Relaxed structures: LuSiO

Shear strain was applied to LuSiO between [11-20] and [1-100]. The strain is the decrease of the right angle between them, in hundredths of a radian. Indices refer to the conventional cell of the ordered crystal (R-3m). Only the atoms relaxed in the strained cells.

LuSiO (R-3m), relaxed in HSE06 (our DFT code):
{"group": "R-3m", "cell": {"a": 3.723, "c": 24.525}, "sites": [["Lu", "6c", 0, 0, 0.2236], ["O", "6c", 0, 0, 0.1314], ["Si", "6c", 0, 0, 0.3534]]}

LuSiO (R-3m), relaxed in PBEsol (our DFT code):
{"group": "R-3m", "cell": {"a": 3.699, "c": 24.169}, "sites": [["Lu", "6c", 0, 0, 0.224], ["O", "6c", 0, 0, 0.131], ["Si", "6c", 0, 0, 0.3542]]}

LuSiO (R-3m), relaxed in LAK (VASP):
{"group": "R-3m", "cell": {"a": 3.748, "c": 24.577}, "sites": [["Lu", "6c", 0, 0, 0.2244], ["O", "6c", 0, 0, 0.131], ["Si", "6c", 0, 0, 0.353]]}

LuSiO (R-3m), relaxed in B3LYP (our DFT code):
{"group": "R-3m", "cell": {"a": 3.754, "c": 24.786}, "sites": [["Lu", "6c", 0, 0, 0.2235], ["O", "6c", 0, 0, 0.1315], ["Si", "6c", 0, 0, 0.3532]]}

LuSiO (R-3m), relaxed in WC (SIESTA):
{"group": "R-3m", "cell": {"a": 3.713, "c": 24.124}, "sites": [["Lu", "6c", 0, 0, 0.2244], ["O", "6c", 0, 0, 0.1308], ["Si", "6c", 0, 0, 0.3544]]}

LuSiO (R-3m), +1.12% shear strain between [11-20] and [1-100], relaxed in HSE06 (our DFT code):
{"group": "P-1", "cell": {"a": 3.705, "b": 3.723, "c": 8.45, "alpha": 77.36, "beta": 77.38, "gamma": 60.48}, "sites": [["Lu", "2i", 0.2236, 0.2243, 0.3292], ["O", "2i", 0.1315, 0.133, 0.6057], ["Si", "2i", 0.3534, 0.3526, 0.9397]]}

LuSiO (R-3m), +1.12% shear strain between [11-20] and [1-100], relaxed in PBEsol (our DFT code):
{"group": "P-1", "cell": {"a": 3.681, "b": 3.699, "c": 8.332, "alpha": 77.26, "beta": 77.28, "gamma": 60.48}, "sites": [["Lu", "2i", 0.224, 0.2247, 0.3279], ["O", "2i", 0.1311, 0.1327, 0.6069], ["Si", "2i", 0.3541, 0.3532, 0.9375]]}

LuSiO (R-3m), +1.12% shear strain between [11-20] and [1-100], relaxed in r2SCAN (our DFT code):
{"group": "P-1", "cell": {"a": 3.7, "b": 3.718, "c": 8.404, "alpha": 77.3, "beta": 77.33, "gamma": 60.48}, "sites": [["Lu", "2i", 0.2238, 0.2245, 0.3286], ["O", "2i", 0.1313, 0.1329, 0.6061], ["Si", "2i", 0.3536, 0.3528, 0.9393]]}

LuSiO (R-3m), +1.12% shear strain between [11-20] and [1-100], relaxed in B3LYP (our DFT code):
{"group": "P-1", "cell": {"a": 3.736, "b": 3.754, "c": 8.538, "alpha": 77.38, "beta": 77.41, "gamma": 60.48}, "sites": [["Lu", "2i", 0.2235, 0.2243, 0.3295], ["O", "2i", 0.1315, 0.133, 0.6056], ["Si", "2i", 0.3532, 0.3525, 0.9404]]}

LuSiO (R-3m), +1.12% shear strain between [11-20] and [1-100], relaxed in WC (SIESTA):
{"group": "P-1", "cell": {"a": 3.695, "b": 3.713, "c": 8.32, "alpha": 77.19, "beta": 77.21, "gamma": 60.48}, "sites": [["Lu", "2i", 0.2244, 0.2251, 0.3267], ["O", "2i", 0.1309, 0.1325, 0.6075], ["Si", "2i", 0.3544, 0.3535, 0.9368]]}

LuSiO (R-3m), +2.25% shear strain between [11-20] and [1-100], relaxed in HSE06 (our DFT code):
{"group": "P-1", "cell": {"a": 3.686, "b": 3.723, "c": 8.447, "alpha": 77.44, "beta": 77.48, "gamma": 60.97}, "sites": [["Lu", "2i", 0.2236, 0.2251, 0.3292], ["O", "2i", 0.1315, 0.1345, 0.6057], ["Si", "2i", 0.3534, 0.3518, 0.9397]]}

LuSiO (R-3m), +2.25% shear strain between [11-20] and [1-100], relaxed in PBEsol (our DFT code):
{"group": "P-1", "cell": {"a": 3.663, "b": 3.699, "c": 8.329, "alpha": 77.34, "beta": 77.38, "gamma": 60.97}, "sites": [["Lu", "2i", 0.224, 0.2254, 0.3279], ["O", "2i", 0.1312, 0.1344, 0.6069], ["Si", "2i", 0.3541, 0.3523, 0.9375]]}

LuSiO (R-3m), +2.25% shear strain between [11-20] and [1-100], relaxed in r2SCAN (our DFT code):
{"group": "P-1", "cell": {"a": 3.682, "b": 3.718, "c": 8.401, "alpha": 77.38, "beta": 77.43, "gamma": 60.97}, "sites": [["Lu", "2i", 0.2238, 0.2253, 0.3286], ["O", "2i", 0.1314, 0.1345, 0.6061], ["Si", "2i", 0.3535, 0.3519, 0.9393]]}

LuSiO (R-3m), +2.25% shear strain between [11-20] and [1-100], relaxed in B3LYP (our DFT code):
{"group": "P-1", "cell": {"a": 3.717, "b": 3.754, "c": 8.536, "alpha": 77.46, "beta": 77.51, "gamma": 60.97}, "sites": [["Lu", "2i", 0.2235, 0.2252, 0.3295], ["O", "2i", 0.1316, 0.1344, 0.6056], ["Si", "2i", 0.3531, 0.3519, 0.9404]]}

LuSiO (R-3m), +2.25% shear strain between [11-20] and [1-100], relaxed in WC (SIESTA):
{"group": "P-1", "cell": {"a": 3.676, "b": 3.713, "c": 8.317, "alpha": 77.27, "beta": 77.32, "gamma": 60.97}, "sites": [["Lu", "2i", 0.2244, 0.2258, 0.3267], ["O", "2i", 0.131, 0.1342, 0.6075], ["Si", "2i", 0.3543, 0.3526, 0.9368]]}

LuSiO (R-3m), +3.38% shear strain between [11-20] and [1-100], relaxed in HSE06 (our DFT code):
{"group": "P-1", "cell": {"a": 3.668, "b": 3.723, "c": 8.445, "alpha": 77.52, "beta": 77.58, "gamma": 61.46}, "sites": [["Lu", "2i", 0.2236, 0.2258, 0.3292], ["O", "2i", 0.1317, 0.1361, 0.6057], ["Si", "2i", 0.3533, 0.351, 0.9397]]}

LuSiO (R-3m), +3.38% shear strain between [11-20] and [1-100], relaxed in PBEsol (our DFT code):
{"group": "P-1", "cell": {"a": 3.645, "b": 3.7, "c": 8.327, "alpha": 77.42, "beta": 77.49, "gamma": 61.46}, "sites": [["Lu", "2i", 0.224, 0.2261, 0.328], ["O", "2i", 0.1313, 0.136, 0.6069], ["Si", "2i", 0.354, 0.3515, 0.9375]]}

LuSiO (R-3m), +3.38% shear strain between [11-20] and [1-100], relaxed in r2SCAN (our DFT code):
{"group": "P-1", "cell": {"a": 3.664, "b": 3.718, "c": 8.399, "alpha": 77.46, "beta": 77.53, "gamma": 61.46}, "sites": [["Lu", "2i", 0.2238, 0.226, 0.3286], ["O", "2i", 0.1316, 0.136, 0.606], ["Si", "2i", 0.3534, 0.3512, 0.9393]]}

LuSiO (R-3m), +3.38% shear strain between [11-20] and [1-100], relaxed in LAK (VASP):
{"group": "P-1", "cell": {"a": 3.693, "b": 3.748, "c": 8.465, "alpha": 77.46, "beta": 77.53, "gamma": 61.46}, "sites": [["Lu", "2i", 0.2232, 0.227, 0.3267], ["O", "2i", 0.132, 0.1358, 0.6069], ["Si", "2i", 0.3529, 0.3507, 0.9411]]}

LuSiO (R-3m), +3.38% shear strain between [11-20] and [1-100], relaxed in B3LYP (our DFT code):
{"group": "P-1", "cell": {"a": 3.699, "b": 3.755, "c": 8.533, "alpha": 77.54, "beta": 77.61, "gamma": 61.46}, "sites": [["Lu", "2i", 0.2234, 0.226, 0.3295], ["O", "2i", 0.1317, 0.1359, 0.6056], ["Si", "2i", 0.3531, 0.3512, 0.9404]]}

LuSiO (R-3m), +3.38% shear strain between [11-20] and [1-100], relaxed in WC (SIESTA):
{"group": "P-1", "cell": {"a": 3.658, "b": 3.713, "c": 8.315, "alpha": 77.35, "beta": 77.42, "gamma": 61.46}, "sites": [["Lu", "2i", 0.2244, 0.2265, 0.3267], ["O", "2i", 0.1311, 0.1359, 0.6075], ["Si", "2i", 0.3543, 0.3517, 0.9368]]}
